Relaxed crystal structures

Cd2PoSe (Pmn21), relaxed in r2SCAN:
{"group": "Pmn2_1", "cell": {"a": 4.545, "b": 9.139, "c": 6.413}, "sites": [["Po", "2a", 0, 0.1333, 0], ["Se", "2a", 0, 0.6113, 0.995], ["Cd", "2a", 0, 0.8548, 0.2213], ["Cd", "2a", 0, 0.3904, 0.2695]]}

Cd3PoSe2 (Imm2), relaxed in r2SCAN:
{"group": "Imm2", "cell": {"a": 4.475, "b": 13.448, "c": 6.331}, "sites": [["Po", "2a", 0, 0, 0], ["Se", "4d", 0, 0.3306, 0.9936], ["Cd", "2b", 0, 0.5, 0.2126], ["Cd", "4d", 0, 0.1782, 0.2612]]}

Cd3Po2Se (Imm2), relaxed in r2SCAN:
{"group": "Imm2", "cell": {"a": 4.622, "b": 13.903, "c": 6.529}, "sites": [["Se", "2a", 0, 0, 0], ["Po", "4d", 0, 0.3344, 0.0097], ["Cd", "2b", 0, 0.5, 0.2832], ["Cd", "4d", 0, 0.1538, 0.242]]}

HgCd2PoSe2 (Imm2), relaxed in r2SCAN:
{"group": "Imm2", "cell": {"a": 4.485, "b": 13.477, "c": 6.35}, "sites": [["Po", "2a", 0, 0, 0], ["Se", "4d", 0, 0.33, 0.9881], ["Hg", "2b", 0, 0.5, 0.2138], ["Cd", "4d", 0, 0.1794, 0.2584]]}

Cd3Po2S (Imm2), relaxed in r2SCAN:
{"group": "Imm2", "cell": {"a": 4.551, "b": 13.747, "c": 6.426}, "sites": [["S", "2a", 0, 0, 0], ["Po", "4d", 0, 0.335, 0.0129], ["Cd", "2b", 0, 0.5, 0.2973], ["Cd", "4d", 0, 0.1485, 0.2365]]}

BaCdBiF (P4/nmm), relaxed in r2SCAN:
{"group": "P4/nmm", "origin": 2, "cell": {"a": 4.681, "c": 9.85}, "sites": [["F", "2a", 0.75, 0.25, 0], ["Cd", "2b", 0.75, 0.25, 0.5], ["Ba", "2c", 0.25, 0.25, 0.1358], ["Bi", "2c", 0.25, 0.25, 0.6916]]}
